Relaxed structures from a DFT study of these cases:
- P in place of one Al atom in the top plane of the Al-terminated Al3Ti(110) surface
- P in place of one Al atom 1.1 Å below the Al-terminated Al3Ti(110) surface
- P in place of one Al atom 4.0 Å below the Al-terminated Al3Ti(110) surface
- P in place of one Al atom 5.4 Å below the Al-terminated Al3Ti(110) surface

They can include metastable forms, forms that only their symmetry keeps from distorting, and reference structures, such as a clean host or a free molecule. Many lattices were held, and may come from another functional. Learned potentials proposed many of the starting structures, and made any amorphous part.

A slab (41 Al, 1 P and 12 Ti atoms), relaxed in rev-vdW-DF2 with the first 18 atoms held:
54
Lattice="9.1961 0 0 -4.0263 7.6053 0 0 0 24.3" pbc="T T F"
Al 4.598 0 5.5
Al 6.992 1.268 5.5
Al 0.191 2.535 5.5
Al 2.585 3.803 5.5
Al 4.979 5.07 5.5
Al -1.823 6.338 5.5
Ti 0 0 6.854
Al 2.394 1.268 6.854
Ti 4.789 2.535 6.854
Al -2.013 3.803 6.854
Ti 0.381 5.07 6.854
Al 2.776 6.338 6.854
Al 4.598 0 8.209
Al 6.992 1.268 8.209
Al 0.191 2.535 8.209
Al 2.585 3.803 8.209
Al 4.979 5.07 8.209
Al -1.823 6.338 8.209
Ti 2.394 1.267 9.627
Al 4.785 2.54 9.568
Ti 7.181 3.803 9.639
Al 0.381 5.07 9.57
Ti 2.777 6.337 9.639
Al -4.022 7.599 9.568
Al 4.597 0.003 10.928
Al 6.992 1.267 10.903
Al 0.192 2.531 10.927
Al 2.586 3.801 10.94
Al 4.979 5.07 10.942
Al -1.824 6.339 10.939
Ti 9.19 0.001 12.28
Al 2.395 1.267 12.321
Ti 4.795 2.534 12.281
Al -2.009 3.8 12.335
Ti 0.381 5.07 12.276
Al 2.772 6.339 12.335
Al 4.582 0.003 13.604
Al 6.992 1.267 13.583
Al 0.207 2.533 13.602
Al 2.581 3.811 13.65
Al 4.98 5.069 13.639
Al -1.818 6.33 13.65
Ti 2.394 1.267 15.064
Ti 7.174 3.717 15.068
Ti 2.783 6.422 15.068
Al 4.741 2.565 15.159
Al 0.381 5.068 15.191
Al -3.979 7.573 15.156
P 6.992 1.268 16.01
Al 4.572 0.048 16.242
Al 0.214 2.484 16.242
Al 2.593 3.842 16.309
Al 4.978 5.07 16.301
Al -1.832 6.297 16.308

A slab (41 Al, 1 P and 12 Ti atoms), relaxed in rev-vdW-DF2 with the first 18 atoms held:
54
Lattice="9.1961 0 0 -4.0263 7.6053 0 0 0 24.3" pbc="T T F"
Al 4.598 0 5.5
Al 6.992 1.268 5.5
Al 0.191 2.535 5.5
Al 2.585 3.803 5.5
Al 4.979 5.07 5.5
Al -1.823 6.338 5.5
Ti 0 0 6.854
Al 2.394 1.268 6.854
Ti 4.789 2.535 6.854
Al -2.013 3.803 6.854
Ti 0.381 5.07 6.854
Al 2.776 6.338 6.854
Al 4.598 0 8.209
Al 6.992 1.268 8.209
Al 0.191 2.535 8.209
Al 2.585 3.803 8.209
Al 4.979 5.07 8.209
Al -1.823 6.338 8.209
Ti 2.394 1.268 9.616
Al 4.79 2.535 9.557
Ti 7.182 3.802 9.633
Al 0.382 5.069 9.605
Ti 2.777 6.339 9.633
Al 5.169 7.604 9.558
Al 6.993 1.267 10.932
Al 0.193 2.539 10.931
Al 2.581 3.803 10.931
Al 4.98 5.07 10.932
Al -1.818 6.337 10.931
Al 0.57 7.602 10.931
Ti 4.795 2.539 12.247
Ti 5.163 7.602 12.247
Al 2.394 1.268 12.287
Al -2.001 3.809 12.328
Al 2.763 6.331 12.328
Ti 0.381 5.071 12.424
Al 4.572 0.066 13.614
Al 6.992 1.268 13.627
Al 0.216 2.47 13.614
Al 2.624 3.744 13.614
Al 4.979 5.071 13.628
Al -1.863 6.397 13.614
Ti 2.394 1.268 15.017
Ti -1.867 3.881 15.04
Ti 2.628 6.261 15.04
Al 4.841 2.564 15.108
Al 5.116 7.578 15.108
P 0.381 5.071 15.257
Al 4.548 0.041 16.274
Al 6.992 1.268 16.281
Al 0.24 2.496 16.274
Al 2.589 3.74 16.274
Al 4.978 5.072 16.281
Al -1.828 6.402 16.274

A slab (41 Al, 1 P and 12 Ti atoms), relaxed in rev-vdW-DF2 with the first 18 atoms held:
54
Lattice="9.1961 0 0 -4.0263 7.6053 0 0 0 24.3" pbc="T T F"
Al 4.598 0 5.5
Al 6.992 1.268 5.5
Al 0.191 2.535 5.5
Al 2.585 3.803 5.5
Al 4.979 5.07 5.5
Al -1.823 6.338 5.5
Ti 0 0 6.854
Al 2.394 1.268 6.854
Ti 4.789 2.535 6.854
Al -2.013 3.803 6.854
Ti 0.381 5.07 6.854
Al 2.776 6.338 6.854
Al 4.598 0 8.209
Al 6.992 1.268 8.209
Al 0.191 2.535 8.209
Al 2.585 3.803 8.209
Al 4.979 5.07 8.209
Al -1.823 6.338 8.209
Al 4.789 2.535 9.538
Ti 2.384 1.262 9.616
Ti -2.002 3.809 9.616
Al 0.392 5.075 9.56
Al 5.16 7.6 9.56
Ti 2.776 6.338 9.813
Al 4.56 0.063 10.916
Al 6.963 1.335 10.916
Al 0.191 2.535 10.925
Al 2.616 3.736 10.916
Al 5.019 5.008 10.916
Al -1.822 6.338 10.925
Ti 4.79 2.536 12.241
Al 2.334 1.236 12.308
Al -1.951 3.836 12.308
Ti 0.545 5.157 12.255
P 2.777 6.338 12.304
Ti 5.008 7.52 12.255
Al 4.563 0.072 13.606
Al 6.956 1.339 13.607
Al 0.192 2.537 13.632
Al 2.625 3.733 13.606
Al 5.018 5 13.606
Al -1.821 6.339 13.632
Ti 2.777 6.338 14.784
Ti 2.392 1.267 15.033
Ti -2.009 3.805 15.033
Al 0.388 5.075 15.137
Al 5.164 7.604 15.137
Al 4.79 2.536 15.214
Al 6.992 1.246 16.238
Al 2.586 3.825 16.238
Al 4.961 5.083 16.237
Al 0.591 7.594 16.238
Al 0.191 2.537 16.27
Al -1.823 6.339 16.269

A slab (41 Al, 1 P and 12 Ti atoms), relaxed in rev-vdW-DF2 with the first 18 atoms held:
54
Lattice="9.1961 0 0 -4.0263 7.6053 0 0 0 24.3" pbc="T T F"
Al 4.598 0 5.5
Al 6.992 1.268 5.5
Al 0.191 2.535 5.5
Al 2.585 3.803 5.5
Al 4.979 5.07 5.5
Al -1.823 6.338 5.5
Ti 0 0 6.854
Al 2.394 1.268 6.854
Ti 4.789 2.535 6.854
Al -2.013 3.803 6.854
Ti 0.381 5.07 6.854
Al 2.776 6.338 6.854
Al 4.598 0 8.209
Al 6.992 1.268 8.209
Al 0.191 2.535 8.209
Al 2.585 3.803 8.209
Al 4.979 5.07 8.209
Al -1.823 6.338 8.209
Al 0.376 5.154 9.525
Al 5.175 7.521 9.525
Al 4.789 2.535 9.554
Ti 2.776 6.338 9.642
Ti 2.323 1.296 9.675
Ti -1.942 3.774 9.675
Al 4.607 0.006 10.928
Al 7.011 1.276 10.93
P 0.191 2.535 10.917
Al 2.566 3.794 10.929
Al 4.971 5.064 10.928
Al -1.822 6.338 10.93
Ti 0.019 0.07 12.202
Ti 4.789 2.535 12.241
Ti 0.363 5.001 12.203
Al 2.469 1.214 12.348
Al 7.109 3.857 12.348
Al 2.776 6.338 12.317
Al 6.995 1.267 13.63
Al 0.191 2.536 13.587
Al 2.583 3.803 13.63
Al 4.965 5.084 13.63
Al -1.822 6.338 13.638
Al 0.587 7.592 13.629
Ti 2.389 1.27 15.019
Ti -2.006 3.802 15.02
Ti 2.776 6.338 15.027
Al 9.193 0.005 15.152
Al 4.79 2.536 15.174
Al 0.386 5.067 15.155
Al 6.995 1.272 16.271
Al 0.192 2.536 16.258
Al 2.585 3.799 16.272
Al 4.98 5.077 16.272
Al -1.822 6.34 16.276
Al 0.573 7.6 16.271
